Relaxed structures: Fm-3m Al(110) on I41/a CaMoO4(112)

9 cells of Al(110) on 2 of CaMoO4(112), with [1-11] along [11-1]; the film is strained by +0.8% and −2.1% in the plane and +0.8% along its normal. The learned potential PET-MAD placed the film on the substrate, for up to three pairs of terminations. DFT then relaxed up to 6 Å on each side of the interface, with the rest of the substrate held and the rest of the film rigid, and the same atoms of each slab alone.

The interface (Al81Ca24Mo24O96), relaxed in r2SCAN+rVV10:
225
Lattice="6.7466 0 0 0 14.7338 0 0 0 44.8" pbc="T T F"
O 0.285 5.673 6.772
O 0.285 13.039 6.772
O 3.98 5.946 7.65
O 3.98 13.313 7.65
O 1.812 0.418 7.862
O 1.812 7.785 7.862
O 4.414 1.514 8.057
O 4.414 8.88 8.057
Mo 3.428 0.049 8.436
Mo 0.093 5.457 8.437
Mo 3.428 7.415 8.436
Mo 0.093 12.824 8.437
Ca 6.725 1.691 8.629
Ca 3.581 3.761 8.589
O 5.882 3.93 8.616
Ca 6.725 9.057 8.629
Ca 3.581 11.128 8.589
O 5.882 11.297 8.616
O 1.693 5.052 9.14
O 1.693 12.418 9.14
O 6.147 6.93 9.239
O 6.147 14.297 9.239
O 2.087 2.25 9.816
O 2.087 9.617 9.816
O 3.428 7.096 10.208
O 3.428 14.463 10.208
O 6.048 2.196 10.788
O 6.048 9.562 10.788
O 3.881 4.05 10.882
O 3.881 11.417 10.882
O 6.459 5.115 11.315
O 6.459 12.482 11.315
Ca 2.083 5.545 11.533
Ca 5.431 7.329 11.55
Ca 2.083 12.912 11.533
Ca 5.431 14.696 11.55
Mo 2.087 1.847 11.552
Mo 5.467 3.674 11.588
Mo 2.087 9.214 11.552
Mo 5.467 11.04 11.588
O 1.089 0.394 11.78
O 1.089 7.76 11.78
O 3.683 1.529 12.263
O 3.683 8.896 12.263
O 1.447 3.289 12.37
O 1.447 10.656 12.37
O 4.102 5.852 12.914
O 4.102 13.219 12.914
O 5.434 3.356 13.326
O 5.434 10.723 13.326
O 1.346 5.909 13.86
O 1.346 13.276 13.86
O 5.854 0.327 13.97
O 5.854 7.694 13.97
O 1.703 1.457 14.409
O 1.703 8.824 14.409
Mo 0.714 0 14.663
Ca 4.087 1.842 14.663
Ca 0.714 3.683 14.663
Mo 4.087 5.525 14.663
Mo 0.714 7.367 14.663
Ca 4.087 9.209 14.663
Ca 0.714 11.05 14.663
Mo 4.087 12.892 14.663
O 3.097 4.068 14.917
O 3.097 11.435 14.917
O 5.693 5.198 15.356
O 5.693 12.565 15.356
O 3.455 6.982 15.466
O 3.455 14.349 15.466
O 6.113 2.169 16
O 6.113 9.536 16
O 0.698 7.04 16.413
O 0.698 14.407 16.413
O 3.357 2.226 16.947
O 3.357 9.593 16.947
O 1.118 4.011 17.056
O 1.118 11.377 17.056
O 3.714 5.141 17.495
O 3.714 12.508 17.495
Ca 2.724 0 17.749
Mo 6.098 1.842 17.749
Mo 2.724 3.683 17.749
Ca 6.098 5.525 17.749
Ca 2.724 7.367 17.749
Mo 6.098 9.209 17.749
Mo 2.724 11.05 17.749
Ca 6.098 12.892 17.749
O 5.108 0.384 18.003
O 5.108 7.751 18.003
O 0.958 1.514 18.442
O 0.958 8.881 18.442
O 5.465 3.299 18.552
O 5.465 10.666 18.552
O 1.377 5.852 19.086
O 1.377 13.219 19.086
O 2.709 3.356 19.498
O 2.709 10.723 19.498
O 5.454 13.277 20.029
O 3.199 0.341 20.086
O 5.461 5.942 20.135
O 3.176 7.658 20.103
O 5.796 1.48 20.57
O 5.769 8.84 20.611
Mo 4.8 0.027 20.787
Ca 1.463 1.837 20.78
Ca 4.763 3.721 20.783
Ca 1.403 9.198 20.809
Ca 4.74 11.085 20.774
Mo 1.341 12.899 20.824
Mo 1.389 5.526 20.88
Mo 4.755 7.408 20.866
O 0.442 3.956 21.166
O 0.391 11.412 21.213
O 2.967 12.594 21.451
O 2.963 5.165 21.593
O 0.793 14.415 21.572
O 0.876 7.045 21.718
O 3.417 9.54 22.015
O 3.55 2.24 22.096
O 4.765 14.432 22.536
O 4.67 7.134 22.632
O 5.316 4.42 23.029
O 1.053 2.275 23.105
O 5.144 11.598 23.078
O 0.881 9.602 23.162
Mo 0.238 3.942 23.346
O 0.956 12.659 23.628
Ca 0.071 0.186 23.715
Mo 0.029 11.117 23.658
Ca 3.302 12.93 23.727
Mo 3.236 1.822 23.798
Mo 3.551 9.359 23.789
Ca 3.4 5.578 23.933
Ca 0.111 7.532 23.872
O 2.419 0.292 24.195
O 5.223 9.159 24.297
O 1.082 5.471 24.401
O 4.922 1.506 24.606
O 2.946 10.778 24.603
O 2.695 7.95 24.685
O 3 3.348 24.897
O 6.654 3.522 25.273
O 6.559 11.048 25.571
Al 5.684 2.224 26.094
Al 0.612 4.974 26.14
Al 2.773 8.131 26.576
Al 3.034 3.354 26.716
Al 5.119 6.559 26.781
Al 0.691 9.94 26.824
Al 5.223 11.646 26.79
Al 0.738 0.181 26.901
Al 3 13.238 26.936
Al 2.781 5.724 27.939
Al 0.63 7.402 28.032
Al 5.12 9.062 28.013
Al 3.067 0.994 28.1
Al 5.204 4.148 28.135
Al 2.946 10.691 28.09
Al 0.76 2.624 28.201
Al 0.734 12.41 28.237
Al 5.248 14.071 28.186
Al 5.136 6.618 29.519
Al 2.883 8.241 29.502
Al 0.75 0.149 29.599
Al 5.24 1.738 29.576
Al 2.981 3.408 29.597
Al 0.68 5.045 29.559
Al 0.668 9.876 29.569
Al 5.193 11.56 29.584
Al 2.99 13.188 29.636
Al 5.172 9.082 30.945
Al 2.971 0.936 30.997
Al 0.704 2.574 31.02
Al 5.199 4.213 31.005
Al 2.933 5.841 30.986
Al 0.669 7.46 30.982
Al 2.934 10.719 30.975
Al 0.702 12.371 31.01
Al 5.219 14.02 31.007
Al 0.693 0.106 32.432
Al 5.191 1.743 32.432
Al 2.942 3.38 32.432
Al 0.693 5.017 32.432
Al 5.191 6.654 32.432
Al 2.942 8.291 32.432
Al 0.693 9.928 32.432
Al 5.191 11.566 32.432
Al 2.942 13.203 32.432
Al 2.944 0.922 33.878
Al 0.695 2.559 33.878
Al 5.193 4.196 33.878
Al 2.944 5.833 33.878
Al 0.695 7.471 33.878
Al 5.193 9.108 33.878
Al 2.944 10.745 33.878
Al 0.695 12.382 33.878
Al 5.193 14.019 33.878
Al 0.698 0.103 35.26
Al 5.196 1.74 35.26
Al 2.947 3.377 35.26
Al 0.698 5.014 35.26
Al 5.196 6.652 35.26
Al 2.947 8.289 35.26
Al 0.698 9.926 35.26
Al 5.196 11.563 35.26
Al 2.947 13.2 35.26
Al 2.948 0.92 36.734
Al 0.699 2.557 36.734
Al 5.197 4.194 36.734
Al 2.948 5.831 36.734
Al 0.699 7.468 36.734
Al 5.197 9.105 36.734
Al 2.948 10.743 36.734
Al 0.699 12.38 36.734
Al 5.197 14.017 36.734
Al 0.703 0.102 38.07
Al 5.2 1.739 38.07
Al 2.951 3.376 38.07
Al 0.703 5.013 38.07
Al 5.2 6.65 38.07
Al 2.951 8.287 38.07
Al 0.703 9.924 38.07
Al 5.2 11.561 38.07
Al 2.951 13.198 38.07

The strained slab of Fm-3m Al(110) alone (Al81), relaxed in r2SCAN+rVV10:
81
Lattice="6.7466 0 0 0 14.7338 0 0 0 25.6" pbc="T T F"
Al 0.68 0.069 7.137
Al 5.178 1.706 7.138
Al 2.929 3.343 7.138
Al 0.68 4.98 7.137
Al 5.178 6.617 7.137
Al 2.929 8.254 7.137
Al 0.68 9.891 7.137
Al 5.178 11.528 7.137
Al 2.929 13.165 7.137
Al 2.929 0.888 8.49
Al 0.68 2.525 8.49
Al 5.178 4.162 8.49
Al 2.929 5.799 8.49
Al 0.68 7.436 8.49
Al 5.178 9.073 8.49
Al 2.929 10.71 8.49
Al 0.68 12.347 8.49
Al 5.178 13.985 8.49
Al 0.679 0.07 9.933
Al 5.176 1.707 9.933
Al 2.928 3.344 9.933
Al 0.679 4.981 9.933
Al 5.176 6.619 9.933
Al 2.928 8.255 9.933
Al 0.679 9.893 9.933
Al 5.176 11.53 9.932
Al 2.928 13.167 9.933
Al 2.926 0.89 11.348
Al 0.677 2.527 11.348
Al 5.175 4.164 11.348
Al 2.926 5.801 11.348
Al 0.677 7.438 11.348
Al 5.175 9.075 11.348
Al 2.926 10.712 11.348
Al 0.677 12.349 11.348
Al 5.175 13.986 11.348
Al 0.675 0.073 12.792
Al 5.173 1.71 12.792
Al 2.924 3.348 12.792
Al 0.675 4.985 12.792
Al 5.173 6.622 12.792
Al 2.924 8.259 12.792
Al 0.675 9.896 12.792
Al 5.173 11.533 12.792
Al 2.924 13.17 12.792
Al 2.926 0.89 14.239
Al 0.677 2.527 14.239
Al 5.175 4.164 14.239
Al 2.926 5.801 14.239
Al 0.677 7.438 14.239
Al 5.175 9.075 14.239
Al 2.926 10.712 14.239
Al 0.677 12.349 14.239
Al 5.175 13.986 14.239
Al 0.68 0.071 15.62
Al 5.178 1.708 15.62
Al 2.929 3.345 15.62
Al 0.68 4.982 15.62
Al 5.178 6.619 15.62
Al 2.929 8.256 15.62
Al 0.68 9.893 15.62
Al 5.178 11.53 15.62
Al 2.929 13.167 15.62
Al 2.93 0.887 17.095
Al 0.681 2.525 17.095
Al 5.179 4.162 17.095
Al 2.93 5.799 17.095
Al 0.681 7.436 17.095
Al 5.179 9.073 17.095
Al 2.93 10.71 17.095
Al 0.681 12.347 17.095
Al 5.179 13.984 17.095
Al 0.684 0.069 18.43
Al 5.182 1.706 18.43
Al 2.933 3.343 18.43
Al 0.684 4.98 18.43
Al 5.182 6.617 18.43
Al 2.933 8.254 18.43
Al 0.684 9.892 18.43
Al 5.182 11.528 18.43
Al 2.933 13.166 18.43
